Relaxed structures: Pnma PtSi(101) on Fd-3m YIr2(110)

4 cells of PtSi(101) on 3 of YIr2(110), with [010] along [001]; the film is strained by +4.2% and −2.4% in the plane and −1.2% along its normal. The learned potential PET-MAD placed the film on the substrate, for up to three pairs of terminations. DFT then relaxed up to 6 Å on each side of the interface, with the rest of the substrate held and the rest of the film rigid, and the same atoms of each slab alone.

The interface (60 Ir, 48 Pt, 48 Si and 30 Y atoms), relaxed in r2SCAN+rVV10:
186
Lattice="0 7.5136 0 -15.9387 0 0 0 0 38.4" pbc="T T F"
Y -15.93 2.041 7.348
Y -10.617 2.041 7.348
Y -5.304 2.041 7.348
Y -13.273 7.357 7.349
Y -7.96 7.357 7.349
Y -2.647 7.357 7.349
Ir -14.604 4.7 7.53
Ir -11.945 4.692 7.53
Ir -9.291 4.7 7.53
Ir -6.632 4.692 7.53
Ir -3.978 4.7 7.53
Ir -1.319 4.692 7.53
Ir -13.279 2.734 8.492
Ir -7.966 2.734 8.492
Ir -2.653 2.734 8.492
Ir -15.936 6.661 8.489
Ir -10.624 6.661 8.489
Ir -5.311 6.661 8.489
Ir -14.607 0.938 9.927
Ir -11.952 0.94 9.928
Ir -9.294 0.938 9.927
Ir -6.64 0.94 9.928
Ir -3.981 0.938 9.927
Ir -1.327 0.94 9.928
Y -15.935 3.767 10
Y -10.622 3.767 10
Y -5.309 3.767 10
Y -13.279 5.625 10
Y -7.966 5.625 10
Y -2.653 5.625 10
Ir -13.281 2.808 11.221
Ir -7.968 2.808 11.221
Ir -2.655 2.808 11.221
Ir -10.625 6.583 11.22
Ir -5.312 6.583 11.22
Ir 0.001 6.583 11.22
Y -13.282 0 12.578
Y -7.969 0 12.578
Y -2.656 0 12.578
Y -10.626 1.878 12.578
Y -5.313 1.878 12.578
Y 0 1.878 12.578
Ir -14.611 4.696 12.578
Ir -11.954 4.696 12.578
Ir -9.298 4.696 12.578
Ir -6.641 4.696 12.578
Ir -3.985 4.696 12.578
Ir -1.328 4.696 12.578
Ir -13.282 2.818 13.906
Ir -7.969 2.818 13.906
Ir -2.656 2.818 13.906
Ir -10.626 6.574 13.906
Ir -5.313 6.574 13.906
Ir 0 6.574 13.906
Ir -11.968 0.934 15.227
Ir -9.281 0.94 15.219
Ir -3.998 0.945 15.226
Ir -1.312 0.939 15.219
Y -10.628 3.776 15.201
Y -2.659 5.615 15.2
Ir -14.607 0.936 15.26
Ir -6.637 0.943 15.26
Y -5.329 3.739 15.251
Y -15.929 3.751 15.259
Y -7.961 5.641 15.259
Y -13.298 5.653 15.252
Ir -13.268 2.822 16.534
Ir -7.994 2.807 16.548
Ir -10.602 6.635 16.55
Ir -5.299 6.569 16.532
Ir -0.025 6.585 16.547
Ir -2.632 2.757 16.55
Ir -11.936 4.719 17.747
Ir -3.967 4.673 17.746
Ir -9.307 4.715 17.783
Ir -1.337 4.677 17.785
Y -2.644 0.005 17.861
Y -10.614 1.873 17.862
Ir -14.602 4.687 17.948
Ir -6.633 4.705 17.948
Y -15.849 2.038 18.033
Y -5.346 2.064 18.039
Y -13.316 7.328 18.041
Y -7.879 7.355 18.034
Ir -13.056 2.741 19.18
Ir -8.109 2.682 19.219
Ir -5.087 6.654 19.177
Ir -0.14 6.71 19.218
Ir -2.664 2.729 19.416
Ir -10.633 6.662 19.416
Si -4.155 4.592 20.11
Si -0.901 4.572 20.073
Si -12.126 4.804 20.112
Si -8.869 4.822 20.07
Si -9.234 0.831 20.435
Si -1.264 1.046 20.434
Si -12.093 0.886 20.461
Si -4.122 0.991 20.458
Pt -14.555 0.899 20.738
Pt -6.582 0.985 20.739
Pt -10.57 2.749 20.747
Pt -14.495 4.733 20.652
Pt -6.525 4.666 20.652
Pt -2.601 6.639 20.747
Pt -2.445 4.224 21.824
Pt -10.415 5.162 21.821
Si -14.755 2.881 22.067
Si -6.935 2.882 22.115
Si -14.9 6.516 22.118
Si -6.787 6.514 22.067
Pt -0.986 1.94 22.6
Pt -8.957 7.449 22.601
Si -11.569 2.907 22.853
Si -3.597 6.463 22.853
Pt -5.069 0.84 23.027
Pt -13.04 1.006 23.026
Si -3.455 2.584 23.033
Pt -5.143 4.598 23.099
Pt -13.114 4.763 23.1
Si -11.409 6.794 23.053
Pt -9.118 2.835 23.177
Pt -1.148 6.559 23.177
Pt -14.866 2.876 24.526
Pt -6.894 6.503 24.525
Pt -6.807 2.777 24.615
Pt -10.81 4.69 24.637
Pt -2.842 4.719 24.64
Pt -14.777 6.6 24.615
Pt -2.839 0.912 24.654
Si -0.395 0.918 24.721
Pt -10.808 0.985 24.653
Si -8.363 0.952 24.721
Si -8.411 4.668 24.686
Si -0.442 4.718 24.686
Si -13.174 0.924 25.46
Si -5.204 0.924 25.46
Si -13.174 4.68 25.46
Si -5.204 4.68 25.46
Si -11.093 2.825 26.162
Si -3.124 2.825 26.162
Si -11.093 6.581 26.162
Si -3.124 6.581 26.162
Si -15.823 2.815 26.914
Si -7.853 2.815 26.914
Si -15.823 6.572 26.914
Si -7.853 6.572 26.914
Pt -13.426 2.806 26.999
Pt -5.456 2.806 26.999
Pt -13.426 6.563 26.999
Pt -5.456 6.563 26.999
Pt -9.421 0.94 27.055
Pt -1.452 0.94 27.055
Pt -9.421 4.696 27.055
Pt -1.452 4.696 27.055
Pt -15.022 0.934 28.549
Pt -7.053 0.934 28.549
Pt -11.102 2.815 28.538
Pt -3.133 2.815 28.538
Pt -15.022 4.691 28.549
Pt -7.053 4.691 28.549
Pt -11.102 6.572 28.538
Pt -3.133 6.572 28.538
Si -12.596 0.936 28.789
Si -4.627 0.936 28.789
Si -12.596 4.693 28.789
Si -4.627 4.693 28.789
Si -9.323 0.933 29.523
Si -1.354 0.933 29.523
Si -9.323 4.69 29.523
Si -1.354 4.69 29.523
Si -15.167 2.812 30.332
Si -7.197 2.812 30.332
Si -15.167 6.569 30.332
Si -7.197 6.569 30.332
Pt -13.48 0.934 30.934
Pt -5.511 0.934 30.934
Pt -9.55 2.811 30.894
Pt -1.58 2.811 30.894
Pt -13.48 4.691 30.934
Pt -5.511 4.691 30.934
Pt -9.55 6.568 30.894
Pt -1.58 6.568 30.894
Si -11.973 2.815 31.052
Si -4.003 2.815 31.052
Si -11.973 6.571 31.052
Si -4.003 6.571 31.052

The strained slab of Pnma PtSi(101) alone (48 Pt and 48 Si atoms), relaxed in r2SCAN+rVV10:
96
Lattice="0 7.5136 0 -15.9387 0 0 0 0 24" pbc="T T F"
Si -12.206 0.712 6.721
Si -4.232 0.733 6.72
Si -12.206 4.469 6.72
Si -4.232 4.49 6.721
Pt -14.6 0.878 6.945
Pt -6.627 0.888 6.944
Pt -10.768 2.545 6.855
Pt -2.793 2.569 6.859
Pt -14.6 4.635 6.945
Pt -6.627 4.645 6.945
Pt -10.768 6.301 6.855
Pt -2.793 6.327 6.859
Si -1.005 0.947 7.539
Si -8.969 0.955 7.542
Si -8.969 4.712 7.542
Si -1.005 4.704 7.538
Si -14.877 2.76 8.263
Si -6.907 2.769 8.262
Si -14.877 6.516 8.263
Si -6.907 6.527 8.262
Si -11.578 2.755 9.023
Si -3.608 2.753 9.026
Si -11.578 6.512 9.023
Si -3.608 6.511 9.026
Pt -9.192 2.899 9.237
Pt -1.222 2.891 9.241
Pt -1.222 6.647 9.241
Pt -9.192 6.656 9.238
Pt -13.058 0.863 9.281
Pt -5.088 0.86 9.281
Pt -13.058 4.62 9.281
Pt -5.088 4.617 9.281
Pt -14.779 2.738 10.744
Pt -6.81 2.739 10.743
Pt -14.779 6.495 10.744
Pt -6.81 6.496 10.743
Pt -10.769 0.981 10.838
Pt -2.8 0.978 10.839
Pt -10.769 4.737 10.838
Pt -2.8 4.735 10.839
Si -8.373 0.892 10.901
Si -0.404 0.89 10.9
Si -8.373 4.648 10.901
Si -0.404 4.646 10.9
Si -13.133 0.923 11.65
Si -5.163 0.923 11.65
Si -13.133 4.679 11.65
Si -5.163 4.679 11.65
Si -11.052 2.824 12.352
Si -3.083 2.824 12.352
Si -11.052 6.58 12.352
Si -3.083 6.58 12.352
Si -15.782 2.814 13.105
Si -7.812 2.814 13.105
Si -15.782 6.571 13.105
Si -7.812 6.571 13.105
Pt -9.38 0.939 13.245
Pt -1.411 0.939 13.245
Pt -13.385 2.805 13.189
Pt -5.415 2.805 13.189
Pt -9.38 4.695 13.245
Pt -1.411 4.695 13.245
Pt -13.385 6.562 13.189
Pt -5.415 6.562 13.189
Pt -14.981 0.933 14.74
Pt -7.012 0.933 14.74
Pt -11.061 2.814 14.729
Pt -3.091 2.814 14.729
Pt -14.981 4.69 14.74
Pt -7.012 4.69 14.74
Pt -11.061 6.571 14.729
Pt -3.091 6.571 14.729
Si -12.555 0.935 14.979
Si -4.586 0.935 14.979
Si -12.555 4.692 14.979
Si -4.586 4.692 14.979
Si -9.282 0.933 15.713
Si -1.313 0.933 15.713
Si -9.282 4.689 15.713
Si -1.313 4.689 15.713
Si -15.125 2.811 16.522
Si -7.156 2.811 16.522
Si -15.125 6.568 16.522
Si -7.156 6.568 16.522
Pt -13.439 0.933 17.125
Pt -5.47 0.933 17.125
Pt -9.509 2.81 17.085
Pt -1.539 2.81 17.085
Pt -13.439 4.69 17.125
Pt -5.47 4.69 17.125
Pt -9.509 6.567 17.085
Pt -1.539 6.567 17.085
Si -11.932 2.814 17.243
Si -3.962 2.814 17.243
Si -11.932 6.57 17.243
Si -3.962 6.57 17.243

The interface (60 Ir, 48 Pt, 48 Si and 30 Y atoms), relaxed in r2SCAN+rVV10:
186
Lattice="0 7.5136 0 -15.9387 0 0 0 0 38.4" pbc="T T F"
Ir -13.267 2.951 6.968
Ir -7.955 2.951 6.968
Ir -2.642 2.951 6.968
Y -15.935 3.569 7.937
Y -10.623 3.569 7.937
Y -5.31 3.569 7.937
Y -13.28 5.704 8.051
Y -7.967 5.704 8.051
Y -2.654 5.704 8.051
Ir -14.604 0.931 8.278
Ir -11.95 0.931 8.277
Ir -9.291 0.931 8.278
Ir -6.637 0.931 8.277
Ir -3.978 0.931 8.278
Ir -1.324 0.931 8.277
Ir -15.937 6.498 9.287
Ir -10.624 6.498 9.287
Ir -5.311 6.498 9.287
Ir -13.281 2.82 9.506
Ir -7.968 2.82 9.506
Ir -2.655 2.82 9.506
Ir -14.623 4.687 10.738
Ir -11.941 4.69 10.731
Ir -9.31 4.687 10.738
Ir -6.628 4.69 10.731
Ir -3.997 4.687 10.738
Ir -1.315 4.69 10.731
Y -10.628 1.883 10.779
Y -5.315 1.883 10.779
Y -0.002 1.883 10.779
Y -13.284 7.486 10.781
Y -7.971 7.486 10.781
Y -2.658 7.486 10.781
Ir -13.282 2.826 12.113
Ir -7.969 2.826 12.113
Ir -2.656 2.826 12.113
Ir -10.626 6.569 12.054
Ir -5.313 6.569 12.054
Ir 0 6.569 12.054
Ir -14.611 0.939 13.415
Ir -11.954 0.939 13.415
Ir -9.298 0.939 13.415
Ir -6.641 0.939 13.415
Ir -3.985 0.939 13.415
Ir -1.328 0.939 13.415
Y -10.626 3.757 13.415
Y -5.313 3.757 13.415
Y 0 3.757 13.415
Y -13.282 5.635 13.415
Y -7.969 5.635 13.415
Y -2.656 5.635 13.415
Ir -15.913 6.603 14.732
Ir -10.613 6.56 14.734
Ir -5.336 6.567 14.745
Ir -13.261 2.779 14.806
Ir -7.962 2.757 14.812
Ir -2.657 2.824 14.752
Y -13.293 0.003 16.029
Y -2.651 0.013 15.992
Y -15.905 1.915 16.024
Y -10.63 1.898 16.036
Ir -14.59 4.703 16.021
Y -7.949 0.038 16.066
Y -5.324 1.872 16.111
Ir -6.619 4.647 16.067
Ir -9.31 4.662 16.082
Ir -3.982 4.705 16.094
Ir -1.294 4.75 16.088
Ir -11.943 4.681 16.173
Ir -2.561 2.873 17.327
Ir -10.597 6.68 17.327
Ir -5.324 6.508 17.448
Ir -15.82 6.637 17.353
Ir -13.341 2.841 17.451
Ir -7.959 2.807 17.454
Ir -1.267 0.929 18.483
Ir -12.005 0.955 18.517
Ir -3.923 1.006 18.521
Y -7.99 5.651 18.546
Y -15.808 3.823 18.686
Y -2.598 5.796 18.707
Ir -9.388 0.982 18.782
Y -10.64 3.591 18.778
Y -13.198 5.862 18.791
Ir -6.726 0.927 18.903
Y -5.258 3.526 18.878
Ir -14.635 0.963 19.008
Ir -2.381 2.887 19.917
Si -5.275 6.763 19.868
Ir -13.23 2.991 20.269
Ir -8.014 3.094 20.333
Pt -15.826 6.322 20.659
Si -1.387 0.742 20.845
Si -8.964 1.022 21.095
Pt -11.386 1.057 21.05
Si -9.237 4.96 21.144
Pt -11.621 5.118 21.11
Pt -3.697 0.685 21.164
Si -1.428 4.586 21.242
Pt -3.969 4.775 21.242
Pt -7.466 6.633 21.174
Si -13.983 0.825 21.266
Pt -15.809 2.504 21.251
Si -6.371 4.471 21.533
Si -14.056 4.884 21.54
Pt -6.236 1.496 21.583
Si -4.233 2.684 22.439
Si -11.864 3.048 22.398
Si -11.904 6.906 22.57
Si -4.076 6.581 22.738
Si -8.608 3.001 22.802
Si -0.722 6.803 23.03
Si -8.629 6.768 23.285
Pt -14.301 6.943 23.322
Si -0.714 3.064 23.376
Pt -14.206 3.321 23.408
Pt -2.239 1.142 23.484
Pt -10.125 1.152 23.471
Pt -10.142 4.812 23.465
Pt -2.24 4.978 23.501
Pt -6.439 3.233 23.63
Pt -6.245 6.941 23.702
Pt -11.912 3.011 24.941
Pt -3.939 3.029 24.933
Pt -11.92 6.795 24.949
Si -13.496 1.187 25.045
Pt -15.878 1.295 25.026
Pt -15.872 5.047 25.029
Si -5.531 1.233 25.144
Pt -7.945 1.264 25.113
Si -5.533 4.941 25.136
Si -13.47 4.952 25.098
Pt -7.955 5.064 25.107
Pt -3.922 6.791 25.096
Si -10.275 1.236 25.873
Si -2.306 1.236 25.873
Si -10.275 4.993 25.873
Si -2.306 4.993 25.873
Si -8.195 3.137 26.575
Si -0.225 3.137 26.575
Si -8.195 6.894 26.575
Si -0.225 6.894 26.575
Si -12.924 3.127 27.327
Si -4.955 3.127 27.327
Si -12.924 6.884 27.327
Si -4.955 6.884 27.327
Pt -10.527 3.119 27.412
Pt -2.558 3.119 27.412
Pt -10.527 6.875 27.412
Pt -2.558 6.875 27.412
Pt -14.492 1.252 27.468
Pt -6.523 1.252 27.468
Pt -14.492 5.009 27.468
Pt -6.523 5.009 27.468
Pt -12.124 1.247 28.962
Pt -4.154 1.247 28.962
Pt -8.203 3.128 28.951
Pt -0.234 3.128 28.951
Pt -12.124 5.003 28.962
Pt -4.154 5.003 28.962
Pt -8.203 6.884 28.951
Pt -0.234 6.884 28.951
Si -9.698 1.248 29.201
Si -1.728 1.248 29.201
Si -9.698 5.005 29.201
Si -1.728 5.005 29.201
Si -14.394 1.246 29.936
Si -6.425 1.246 29.936
Si -14.394 5.003 29.936
Si -6.425 5.003 29.936
Si -12.268 3.124 30.744
Si -4.299 3.124 30.744
Si -12.268 6.881 30.744
Si -4.299 6.881 30.744
Pt -10.582 1.247 31.347
Pt -2.613 1.247 31.347
Pt -14.621 3.123 31.307
Pt -6.651 3.123 31.307
Pt -10.582 5.003 31.347
Pt -2.613 5.003 31.347
Pt -14.621 6.88 31.307
Pt -6.651 6.88 31.307
Si -9.075 3.127 31.465
Si -1.105 3.127 31.465
Si -9.075 6.884 31.465
Si -1.105 6.884 31.465

The interface (60 Ir, 48 Pt, 48 Si and 30 Y atoms), relaxed in r2SCAN+rVV10:
186
Lattice="0 7.5136 0 -15.9387 0 0 0 0 38.4" pbc="T T F"
Ir -13.272 2.931 6.942
Ir -7.96 2.931 6.942
Ir -2.647 2.931 6.942
Ir -15.927 6.468 6.939
Ir -10.614 6.468 6.939
Ir -5.301 6.468 6.939
Y -15.936 3.662 7.903
Y -10.623 3.662 7.903
Y -5.31 3.662 7.903
Y -13.28 5.728 7.903
Y -7.967 5.728 7.903
Y -2.654 5.728 7.903
Ir -14.603 0.942 8.144
Ir -11.952 0.936 8.139
Ir -9.29 0.942 8.144
Ir -6.639 0.936 8.139
Ir -3.977 0.942 8.144
Ir -1.326 0.936 8.139
Ir -13.28 2.835 9.472
Ir -7.968 2.835 9.472
Ir -2.655 2.835 9.472
Ir -10.626 6.557 9.469
Ir -5.313 6.557 9.469
Ir 0 6.557 9.469
Y -10.627 1.878 10.734
Y -5.314 1.878 10.734
Y -0.001 1.878 10.734
Ir -14.611 4.693 10.741
Ir -11.95 4.697 10.739
Ir -9.298 4.693 10.741
Ir -6.637 4.697 10.739
Ir -3.985 4.693 10.741
Ir -1.324 4.697 10.739
Y -13.283 7.51 10.733
Y -7.97 7.51 10.733
Y -2.657 7.51 10.733
Ir -13.282 2.818 12.116
Ir -7.969 2.818 12.116
Ir -2.656 2.818 12.116
Ir -10.626 6.574 12.116
Ir -5.313 6.574 12.116
Ir 0 6.574 12.116
Ir -14.611 0.939 13.444
Ir -11.954 0.939 13.444
Ir -9.298 0.939 13.444
Ir -6.641 0.939 13.444
Ir -3.985 0.939 13.444
Ir -1.328 0.939 13.444
Y -10.626 3.757 13.444
Y -5.313 3.757 13.444
Y 0 3.757 13.444
Y -13.282 5.635 13.444
Y -7.969 5.635 13.444
Y -2.656 5.635 13.444
Ir -13.285 2.844 14.784
Ir -7.957 2.801 14.823
Ir -2.65 2.816 14.808
Ir -5.316 6.548 14.784
Ir -15.927 6.591 14.822
Ir -10.619 6.577 14.807
Y -13.282 0.028 15.987
Y -10.59 1.887 16.022
Y -5.313 1.852 15.988
Y -2.621 7.506 16.022
Y -0.014 1.932 16.087
Ir -11.951 4.738 16.133
Ir -3.981 4.656 16.134
Y -7.983 7.461 16.087
Ir -6.628 4.648 16.18
Ir -14.597 4.746 16.179
Ir -9.285 4.693 16.231
Ir -1.316 4.701 16.231
Ir -7.969 2.72 17.436
Ir -2.613 2.724 17.417
Ir -13.284 2.788 17.368
Ir -5.315 6.606 17.369
Ir -10.582 6.669 17.417
Ir 0.001 6.674 17.435
Ir -3.978 0.868 18.635
Ir -11.947 1.013 18.634
Ir -6.602 0.879 18.654
Ir -14.572 1.002 18.653
Y -5.254 3.438 18.702
Y -10.733 3.644 18.65
Y -2.763 5.751 18.651
Y -13.223 5.958 18.701
Ir -9.273 0.923 18.874
Ir -1.303 0.956 18.873
Y -15.743 3.73 18.852
Y -7.774 5.665 18.855
Si -15.741 0.918 20.794
Si -2.874 0.852 20.776
Si -10.844 1.033 20.775
Si -7.771 0.966 20.794
Pt -13.312 0.943 21.086
Pt -5.342 0.95 21.087
Pt -1.4 2.776 21.13
Pt -9.277 2.932 21.056
Pt -13.363 4.615 21.127
Pt -5.395 4.787 21.126
Pt -1.31 6.466 21.059
Pt -9.37 6.623 21.133
Si -2.994 4.597 21.256
Si -10.963 4.8 21.256
Si -15.665 4.661 21.798
Si -7.696 4.733 21.799
Si -5.683 2.823 22.474
Si -13.656 6.582 22.47
Si -13.654 2.72 22.57
Si -5.688 6.683 22.567
Si -10.325 2.749 23.195
Si -2.358 6.626 23.201
Si -2.406 2.87 23.29
Si -10.377 6.506 23.292
Pt -11.871 0.879 23.486
Pt -3.903 0.978 23.488
Pt -7.931 2.934 23.523
Pt -11.905 4.562 23.524
Pt -3.938 4.801 23.524
Pt -15.9 6.465 23.523
Pt -15.922 2.919 23.558
Pt -7.951 6.48 23.557
Pt -13.619 2.753 25.03
Pt -5.637 2.855 24.992
Pt -13.604 6.526 24.991
Pt -5.65 6.628 25.029
Si -15.193 0.893 25.066
Pt -1.634 0.94 25.053
Pt -9.604 0.961 25.053
Si -7.223 0.981 25.066
Si -15.2 4.675 25.142
Pt -9.657 4.72 25.101
Si -7.231 4.715 25.142
Pt -1.687 4.696 25.1
Si -11.985 0.927 25.887
Si -4.016 0.927 25.887
Si -11.985 4.684 25.887
Si -4.016 4.684 25.887
Si -9.905 2.828 26.589
Si -1.935 2.828 26.589
Si -9.905 6.585 26.589
Si -1.935 6.585 26.589
Si -14.634 2.818 27.341
Si -6.665 2.818 27.341
Si -14.634 6.575 27.341
Si -6.665 6.575 27.341
Pt -12.237 2.809 27.426
Pt -4.268 2.809 27.426
Pt -12.237 6.566 27.426
Pt -4.268 6.566 27.426
Pt -8.233 0.943 27.482
Pt -0.263 0.943 27.482
Pt -8.233 4.699 27.482
Pt -0.263 4.699 27.482
Pt -13.834 0.938 28.977
Pt -5.864 0.938 28.977
Pt -9.913 2.818 28.966
Pt -1.944 2.818 28.966
Pt -13.834 4.694 28.977
Pt -5.864 4.694 28.977
Pt -9.913 6.575 28.966
Pt -1.944 6.575 28.966
Si -11.408 0.939 29.216
Si -3.438 0.939 29.216
Si -11.408 4.696 29.216
Si -3.438 4.696 29.216
Si -8.135 0.937 29.95
Si -0.166 0.937 29.95
Si -8.135 4.694 29.95
Si -0.166 4.694 29.95
Si -13.978 2.815 30.759
Si -6.009 2.815 30.759
Si -13.978 6.572 30.759
Si -6.009 6.572 30.759
Pt -8.361 2.814 31.321
Pt -0.392 2.814 31.321
Pt -8.361 6.571 31.321
Pt -0.392 6.571 31.321
Pt -12.292 0.938 31.362
Pt -4.322 0.938 31.362
Pt -12.292 4.694 31.362
Pt -4.322 4.694 31.362
Si -10.784 2.818 31.48
Si -2.815 2.818 31.48
Si -10.784 6.574 31.48
Si -2.815 6.574 31.48
